Relaxed structures from a DFT study of Sn on Si's site next to interstitial Cu in SiO2 (P3221)

They can include metastable forms, forms that only their symmetry keeps from distorting, and reference structures, such as a clean host or a free molecule. Many lattices were held, and may come from another functional. Learned potentials proposed many of the starting structures, and made any amorphous part.

A supercell with the defect (1 Cu, 96 O, 47 Si and 1 Sn atoms, charge +1), relaxed in r2SCAN:
145
Lattice="-12.2981 4.2602 0 -2.4596 -12.7805 0 7.3788 4.2602 10.8321" pbc="T T T"
Si -6.066 -10.491 0.02
Si -8.421 -6.271 0.033
Si -1.252 -2.149 0.003
Si -10.999 -2.044 0.024
Si -8.499 2.243 0.002
Sn -13.251 -5.925 0.066
O -4.568 -10.277 0.596
O -6.941 -6.005 0.61
O -2.155 -5.989 0.575
O -4.632 -1.769 0.636
O -12.083 2.442 0.597
O -11.498 -5.692 0.734
O -9.559 -1.77 0.69
O -7.061 2.428 0.687
O -7.082 -2.51 1.143
O -9.583 1.762 1.096
O -4.543 -6.733 1.227
O -12.021 -2.563 1.164
O -2.231 -2.59 1.183
O -4.569 1.848 1.234
O -2.157 -11.085 1.285
O -9.293 -6.833 1.29
Si -3.656 -10.783 1.836
Si -6.024 -6.526 1.838
Si -1.192 -6.533 1.759
Si -8.521 -2.264 1.825
Si -3.687 -2.299 1.833
Si -11.029 1.984 1.762
Si -10.741 -6.508 1.921
Si -6.044 2.011 1.869
O -11.554 -7.844 2.331
O -6.569 -7.92 2.439
O -1.738 -7.947 2.353
O 0.759 -3.65 2.426
O -1.769 0.6 2.384
O -9.011 -3.653 2.487
O -4.219 -3.666 2.486
O -6.506 0.611 2.523
O -1.108 -5.434 2.946
O 1.33 -1.096 2.859
O -3.618 -9.665 3
O -6.036 -5.441 3.04
O -3.583 -1.182 2.991
O -8.429 -1.134 2.976
O -6.034 3.165 3.001
O -10.693 -5.539 3.207
Si -10.031 4.308 3.507
Si -7.515 -8.49 3.625
Si -2.644 -8.513 3.584
Si -0.172 -4.284 3.592
Si -7.502 0.004 3.644
Si -2.649 -0.014 3.594
Si -9.859 -4.255 3.722
Si -5.122 -4.277 3.68
O -3.534 -7.328 4.207
O -1.092 -3.124 4.234
O -3.568 1.138 4.237
O -8.449 1.17 4.234
O 1.329 1.183 4.161
O -8.405 -7.309 4.275
O -10.856 -3.133 4.307
O -6.05 -3.131 4.333
O -1.684 -9.113 4.739
O 0.775 -4.897 4.749
O -1.647 -0.598 4.717
O -9.099 3.684 4.665
O -4.166 -4.873 4.842
O -6.614 -0.623 4.84
O -4.124 3.651 4.784
O -8.881 -4.77 4.902
Si -8.534 2.339 5.348
Si -3.589 -6.262 5.421
Si 1.326 -6.245 5.436
Si -1.111 -1.971 5.37
Si -3.632 2.248 5.41
Si 1.283 2.264 5.364
Si -8.461 -6.223 5.472
Si -6.09 -2 5.488
O -7.068 2.678 5.941
O -2.122 -6.016 6.04
O 0.356 -1.734 5.992
O 2.753 2.458 5.999
O -7.009 -6.051 6.144
O -4.62 -1.767 6.116
O -9.531 -1.695 6.112
O -2.189 2.459 6.091
O -4.674 1.726 6.532
O 0.29 1.75 6.531
O -4.547 -6.85 6.59
O 0.335 -6.757 6.605
O -2.094 -2.424 6.566
O 2.803 -2.415 6.555
O -7.061 6.066 6.594
O -7.084 -2.485 6.676
Si -6.142 2.047 7.105
Si -1.136 -6.514 7.22
Si -3.547 -2.254 7.219
Si 1.331 -2.222 7.189
Si -1.15 1.969 7.226
Si 3.744 1.98 7.177
Si -5.989 -6.6 7.259
Si -8.553 -2.22 7.281
O -6.857 0.697 7.624
O -3.967 -3.703 7.806
O 0.806 -3.617 7.817
O -1.658 -7.901 7.856
O 3.185 -7.868 7.922
O -1.641 0.578 7.888
O 3.254 0.602 7.851
O -4.102 4.831 7.919
O 3.735 3.119 8.341
O -5.852 -5.466 8.42
O -1.072 -5.383 8.374
O 1.358 -1.119 8.373
O -6.019 3.067 8.351
O -1.061 3.098 8.383
O 3.822 -5.403 8.497
O -3.51 -1.197 8.452
Si -7.661 0.189 8.925
Si 2.179 -8.53 9.006
Si -4.877 -4.306 8.974
Si -0.115 -4.24 8.994
Si 2.279 0.037 9.018
Si -5.085 4.186 9.027
Si -0.145 4.266 9.013
Si -2.554 -0.038 9.072
O -5.875 -3.122 9.541
O 3.665 -2.96 9.573
O 1.341 1.215 9.599
O -6.08 5.308 9.644
O -1.086 5.427 9.629
O 1.301 -7.421 9.746
O -1.037 -3.108 9.677
O -3.509 1.107 9.688
Cu -7.479 -4.012 10.007
O 0.835 -4.872 10.142
O -6.556 -0.102 10.077
O -4.007 -4.842 10.213
O -1.619 -0.637 10.246
O 5.627 3.542 10.152
O -4.182 3.591 10.221
O 0.77 3.688 10.216
O 3.175 -0.515 10.252
Si 3.727 -1.92 10.824
Si 1.284 2.281 10.814
